Relaxed structures: Pm-3m YZn(111) on Pnnm In4Te3(010)

5 cells of YZn(111) on 2 of In4Te3(010), with [1-21] along [001]; the film is strained by +2.3% and +2.2% in the plane and −1.2% along its normal. The learned potential PET-MAD placed the film on the substrate, for up to three pairs of terminations. DFT then relaxed up to 6 Å on each side of the interface, with the rest of the substrate held and the rest of the film rigid, and the same atoms of each slab alone.

The interface (48 In, 36 Te, 30 Y and 30 Zn atoms), relaxed in r2SCAN+rVV10:
144
Lattice="-8.8999 0 0 -4.45 -12.8343 0 0 0 50.4" pbc="T T F"
Te -8.902 -4.59 7.023
Te -4.452 -4.59 7.023
In -8.903 -1.486 7.445
In -4.453 -1.486 7.445
In -6.678 -4.644 8.782
In -2.228 -4.644 8.782
Te -6.675 -1.88 9.804
Te -2.225 -1.88 9.804
In -6.668 -6.073 11.176
In -2.218 -6.073 11.176
Te -11.117 -11.062 11.574
Te -6.667 -11.062 11.574
In -8.902 -1.93 11.771
In -4.452 -1.93 11.771
Te -8.895 -4.679 12.542
Te -4.445 -4.679 12.542
In -11.129 -8.464 12.696
In -6.679 -8.464 12.696
In -8.889 -12.258 13.042
In -4.439 -12.258 13.042
Te -8.9 -8.214 14.569
Te -4.45 -8.214 14.569
Te -6.675 -1.911 14.88
Te -2.225 -1.911 14.88
In -6.675 -5.079 14.952
In -2.225 -5.079 14.952
In -8.9 -10.96 15.505
In -4.45 -10.96 15.505
In -8.9 -1.874 16.669
In -4.45 -1.874 16.669
In -11.125 -7.755 17.222
In -6.675 -7.755 17.222
Te -11.125 -10.923 17.294
Te -6.675 -10.923 17.294
Te -8.9 -4.62 17.605
Te -4.45 -4.62 17.605
In -8.9 -0.322 18.986
In -4.45 -0.322 18.986
In -6.675 -4.424 19.475
In -2.225 -4.424 19.475
Te -8.9 -8.17 19.642
Te -4.45 -8.17 19.642
Te -6.675 -1.753 20.421
Te -2.225 -1.753 20.421
In -8.9 -10.842 20.588
In -4.45 -10.842 20.588
In -11.125 -6.739 21.077
In -6.675 -6.739 21.077
Te -11.125 -11.037 22.458
Te -6.675 -11.037 22.458
Te -8.9 -4.506 22.769
Te -4.45 -4.506 22.769
In -8.9 -1.338 22.841
In -4.45 -1.338 22.841
In -11.125 -8.291 23.394
In -6.675 -8.291 23.394
In -6.675 -4.543 24.558
In -2.225 -4.543 24.558
In -8.9 -11.496 25.111
In -4.45 -11.496 25.111
Te -8.9 -8.328 25.183
Te -4.45 -8.328 25.183
Te -6.675 -1.797 25.494
Te -2.225 -1.797 25.494
In -2.4 -5.878 27.003
In -6.736 -5.81 27.025
Te -6.625 -11.2 27.399
In -8.908 -2.066 27.355
Te -11.099 -11.199 27.493
In -4.459 -1.859 27.453
In -6.855 -8.445 27.945
In -10.998 -8.425 28.139
Te -9.039 -4.728 28.374
Te -4.61 -4.515 28.616
In -8.742 -12.294 29.055
In -8.297 -0.068 29.287
Te -4.497 -8.663 29.755
Te -8.836 -8.575 30.104
In -5.955 -11.224 30.748
In -5.929 -0.516 31.205
In -3.037 -1.291 31.514
In -11.757 -10.651 31.582
Te -8.041 -3.53 31.659
Te -2.72 -5.844 31.78
Y -4.96 -3.784 31.87
Y -8.682 -6.402 32.225
Y -8.626 -10.755 32.311
Y -8.918 -0.723 32.418
Y -4.704 -8.271 32.65
Zn -1.83 -3.286 33.632
Zn -5.866 -10.929 33.66
Zn -10.408 -8.612 33.73
Zn -6.121 -5.957 33.842
Zn -5.855 -0.854 33.867
Y -11.843 -11.093 34.619
Y -2.95 -0.732 34.638
Y -7.607 -3.355 34.672
Y -7.494 -8.496 34.808
Y -2.947 -5.903 34.756
Zn -4.597 -3.297 35.206
Zn -8.992 -11.114 35.56
Zn -4.463 -8.467 35.62
Zn -8.892 -5.914 35.567
Zn -8.923 -0.73 35.625
Y -5.949 -11.027 36.645
Y -10.446 -8.509 36.703
Y -5.934 -5.863 36.709
Y -1.586 -3.318 36.654
Y -5.964 -0.827 36.735
Zn -11.922 -11.078 37.623
Zn -7.53 -3.343 37.647
Zn -7.461 -8.457 37.711
Zn -3.008 -5.944 37.711
Zn -2.998 -0.726 37.652
Y -8.956 -11.039 38.676
Y -4.506 -8.473 38.676
Y -8.956 -5.906 38.676
Y -4.506 -3.339 38.676
Y -8.956 -0.772 38.676
Zn -5.986 -11.038 39.679
Zn -10.436 -8.471 39.679
Zn -5.986 -5.904 39.679
Zn -1.536 -3.337 39.679
Zn -5.986 -0.77 39.679
Y -11.924 -11.041 40.653
Y -7.474 -8.474 40.653
Y -3.024 -5.907 40.653
Y -7.474 -3.34 40.653
Y -3.024 -0.773 40.653
Zn -8.955 -11.036 41.839
Zn -4.505 -8.469 41.839
Zn -8.955 -5.902 41.839
Zn -4.505 -3.335 41.839
Zn -8.955 -0.769 41.839
Y -5.991 -11.039 42.7
Y -10.441 -8.472 42.7
Y -5.991 -5.905 42.7
Y -1.541 -3.339 42.7
Y -5.991 -0.772 42.7
Zn -11.926 -11.04 43.391
Zn -7.476 -8.473 43.391
Zn -3.026 -5.906 43.391
Zn -7.476 -3.339 43.391
Zn -3.026 -0.772 43.391

The strained slab of Pm-3m YZn(111) alone (30 Y and 30 Zn atoms), relaxed in r2SCAN+rVV10:
60
Lattice="-8.8999 0 0 -4.45 -12.8343 0 0 0 24" pbc="T T F"
Y -8.942 -11.053 6.656
Y -4.497 -8.487 6.657
Y -8.94 -5.911 6.658
Y -4.494 -3.36 6.659
Y -8.942 -0.778 6.658
Zn -5.988 -11.038 7.495
Zn -10.438 -8.47 7.491
Zn -5.992 -5.903 7.497
Zn -1.541 -3.338 7.492
Zn -5.989 -0.773 7.492
Y -11.906 -11.057 8.585
Y -7.463 -8.492 8.583
Y -3.007 -5.928 8.583
Y -7.46 -3.354 8.584
Y -3.011 -0.793 8.582
Zn -8.942 -11.06 9.599
Zn -4.495 -8.494 9.599
Zn -8.943 -5.927 9.6
Zn -4.494 -3.36 9.6
Zn -8.944 -0.792 9.6
Y -5.979 -11.055 10.571
Y -10.43 -8.488 10.574
Y -5.979 -5.92 10.572
Y -1.53 -3.354 10.572
Y -5.979 -0.786 10.573
Zn -11.919 -11.052 11.566
Zn -7.468 -8.485 11.564
Zn -3.02 -5.918 11.564
Zn -7.469 -3.351 11.565
Zn -3.019 -0.785 11.564
Y -8.956 -11.052 12.608
Y -4.506 -8.485 12.608
Y -8.956 -5.918 12.608
Y -4.506 -3.352 12.608
Y -8.956 -0.785 12.608
Zn -5.986 -11.05 13.611
Zn -10.436 -8.483 13.611
Zn -5.986 -5.917 13.611
Zn -1.536 -3.35 13.611
Zn -5.986 -0.783 13.611
Y -11.924 -11.053 14.586
Y -7.474 -8.486 14.586
Y -3.024 -5.92 14.586
Y -7.474 -3.353 14.586
Y -3.024 -0.786 14.586
Zn -8.955 -11.049 15.772
Zn -4.505 -8.482 15.772
Zn -8.955 -5.915 15.772
Zn -4.505 -3.348 15.772
Zn -8.955 -0.781 15.772
Y -5.991 -11.052 16.632
Y -10.441 -8.485 16.632
Y -5.991 -5.918 16.632
Y -1.541 -3.351 16.632
Y -5.991 -0.784 16.632
Zn -11.925 -11.053 17.323
Zn -7.475 -8.486 17.323
Zn -3.026 -5.919 17.323
Zn -7.475 -3.352 17.323
Zn -3.026 -0.785 17.323

The interface (48 In, 36 Te, 30 Y and 30 Zn atoms), relaxed in r2SCAN+rVV10:
144
Lattice="-8.8999 0 0 -4.45 -12.8343 0 0 0 51.2" pbc="T T F"
Te -8.902 -4.59 6.595
Te -4.452 -4.59 6.595
In -8.903 -1.486 7.017
In -4.453 -1.486 7.017
In -6.678 -4.644 8.354
In -2.228 -4.644 8.354
Te -6.675 -1.88 9.376
Te -2.225 -1.88 9.376
In -6.668 -6.073 10.748
In -2.218 -6.073 10.748
Te -11.117 -11.062 11.147
Te -6.667 -11.062 11.147
In -8.902 -1.93 11.344
In -4.452 -1.93 11.344
Te -8.895 -4.679 12.114
Te -4.445 -4.679 12.114
In -11.129 -8.464 12.268
In -6.679 -8.464 12.268
In -8.889 -12.258 12.614
In -4.439 -12.258 12.614
Te -8.9 -8.214 14.141
Te -4.45 -8.214 14.141
In -6.675 -5.079 14.524
In -2.225 -5.079 14.524
Te -6.675 -1.911 14.452
Te -2.225 -1.911 14.452
In -8.9 -10.96 15.077
In -4.45 -10.96 15.077
In -8.9 -1.874 16.241
In -4.45 -1.874 16.241
In -11.125 -7.755 16.794
In -6.675 -7.755 16.794
Te -11.125 -10.923 16.866
Te -6.675 -10.923 16.866
Te -8.9 -4.62 17.177
Te -4.45 -4.62 17.177
In -8.9 -0.322 18.558
In -4.45 -0.322 18.558
In -6.675 -4.424 19.047
In -2.225 -4.424 19.047
Te -8.9 -8.17 19.214
Te -4.45 -8.17 19.214
Te -6.675 -1.753 19.993
Te -2.225 -1.753 19.993
In -8.9 -10.842 20.16
In -4.45 -10.842 20.16
In -11.125 -6.739 20.649
In -6.675 -6.739 20.649
Te -11.125 -11.037 22.03
Te -6.675 -11.037 22.03
Te -8.9 -4.506 22.341
Te -4.45 -4.506 22.341
In -8.9 -1.338 22.413
In -4.45 -1.338 22.413
In -11.125 -8.291 22.966
In -6.675 -8.291 22.966
In -6.675 -4.543 24.13
In -2.225 -4.543 24.13
In -8.9 -11.496 24.683
In -4.45 -11.496 24.683
Te -8.9 -8.328 24.755
Te -4.45 -8.328 24.755
Te -6.675 -1.797 25.066
Te -2.225 -1.797 25.066
In -6.668 -5.856 26.616
In -2.238 -5.85 26.625
In -8.898 -2.096 26.888
In -4.453 -2.094 26.875
Te -11.12 -10.882 27.012
Te -6.644 -10.952 27.108
In -6.665 -8.235 28.127
Te -8.902 -4.602 28.091
Te -4.458 -4.582 28.103
In -8.92 -12.467 28.2
In -4.351 -12.475 28.238
In -11.182 -8.213 28.17
Te -8.887 -8.187 30.012
Te -4.497 -8.155 30.113
In -9.026 -10.974 30.51
In -4.534 -10.939 30.525
Te -6.674 -12.075 32.073
Te -11.173 -11.039 32.459
In -7.725 -8.036 33.17
In -3.273 -5.556 33.236
Zn -4.822 -7.919 33.554
Zn -9.339 -5.732 33.722
Zn -8.809 -10.822 33.859
Zn -4.633 -3.015 33.852
Zn -0.494 -0.37 34.016
Y -10.784 -8.432 34.416
Y -6.363 -5.48 34.508
Y -6.068 -10.489 34.646
Y -1.665 -3.091 34.588
Y -6.281 -0.44 34.606
Zn -3.179 -0.487 35.502
Zn -7.661 -3.012 35.684
Zn -12.209 -10.82 35.828
Zn -7.728 -8.126 35.955
Zn -3.263 -5.537 35.966
Y -4.707 -8.107 36.687
Y -9.189 -5.615 36.723
Y -4.735 -2.982 36.696
Y -9.129 -10.781 36.798
Y -0.335 -0.485 36.76
Zn -10.613 -8.164 37.596
Zn -6.196 -5.604 37.625
Zn -6.163 -10.671 37.702
Zn -1.824 -3.096 37.673
Zn -6.264 -0.463 37.688
Y -7.711 -3.054 38.73
Y -3.26 -0.486 38.746
Y -12.135 -10.709 38.762
Y -7.683 -8.162 38.811
Y -3.25 -5.618 38.825
Zn -9.187 -10.738 39.764
Zn -4.737 -8.172 39.764
Zn -9.187 -5.605 39.764
Zn -4.737 -3.038 39.764
Zn -0.287 -0.471 39.764
Y -6.224 -10.74 40.779
Y -10.674 -8.173 40.779
Y -6.224 -5.606 40.779
Y -1.774 -3.039 40.779
Y -6.224 -0.472 40.779
Zn -12.154 -10.737 41.762
Zn -7.704 -8.17 41.762
Zn -3.254 -5.604 41.762
Zn -7.704 -3.037 41.762
Zn -3.254 -0.47 41.762
Y -9.188 -10.738 42.797
Y -4.738 -8.171 42.797
Y -9.188 -5.604 42.797
Y -4.738 -3.038 42.797
Y -0.288 -0.471 42.797
Zn -6.223 -10.738 43.865
Zn -10.673 -8.171 43.865
Zn -6.223 -5.604 43.865
Zn -1.773 -3.037 43.865
Zn -6.223 -0.471 43.865
Y -12.158 -10.735 44.664
Y -7.708 -8.168 44.664
Y -3.258 -5.601 44.664
Y -7.708 -3.035 44.664
Y -3.258 -0.468 44.664

The strained slab of Pm-3m YZn(111) alone (30 Y and 30 Zn atoms), relaxed in r2SCAN+rVV10:
60
Lattice="-8.8999 0 0 -4.45 -12.8343 0 0 0 24" pbc="T T F"
Zn -9.162 -10.733 6.667
Zn -4.713 -8.166 6.667
Zn -9.162 -5.599 6.667
Zn -4.713 -3.033 6.667
Zn -0.263 -0.466 6.667
Y -6.192 -10.732 7.391
Y -10.642 -8.165 7.391
Y -6.192 -5.598 7.391
Y -1.742 -3.031 7.391
Y -6.192 -0.465 7.391
Zn -12.131 -10.732 8.185
Zn -7.681 -8.165 8.185
Zn -3.231 -5.599 8.185
Zn -7.681 -3.032 8.185
Zn -3.231 -0.465 8.185
Y -9.159 -10.728 9.419
Y -4.709 -8.161 9.419
Y -9.159 -5.594 9.419
Y -4.709 -3.027 9.419
Y -0.259 -0.46 9.419
Zn -6.195 -10.724 10.394
Zn -10.645 -8.157 10.394
Zn -6.195 -5.59 10.394
Zn -1.745 -3.023 10.394
Zn -6.195 -0.456 10.394
Y -12.129 -10.728 11.392
Y -7.679 -8.161 11.392
Y -3.229 -5.594 11.392
Y -7.679 -3.027 11.392
Y -3.229 -0.46 11.392
Zn -9.167 -10.725 12.419
Zn -4.717 -8.158 12.419
Zn -9.167 -5.591 12.419
Zn -4.717 -3.024 12.419
Zn -0.267 -0.457 12.419
Y -6.204 -10.726 13.434
Y -10.654 -8.159 13.434
Y -6.204 -5.592 13.434
Y -1.754 -3.025 13.434
Y -6.204 -0.459 13.434
Zn -12.134 -10.724 14.417
Zn -7.684 -8.157 14.417
Zn -3.234 -5.59 14.417
Zn -7.684 -3.023 14.417
Zn -3.234 -0.456 14.417
Y -9.168 -10.725 15.452
Y -4.718 -8.158 15.452
Y -9.168 -5.591 15.452
Y -4.718 -3.024 15.452
Y -0.268 -0.457 15.452
Zn -6.203 -10.724 16.52
Zn -10.653 -8.158 16.52
Zn -6.203 -5.591 16.52
Zn -1.753 -3.024 16.52
Zn -6.203 -0.457 16.52
Y -12.138 -10.721 17.319
Y -7.688 -8.155 17.319
Y -3.238 -5.588 17.319
Y -7.688 -3.021 17.319
Y -3.238 -0.454 17.319
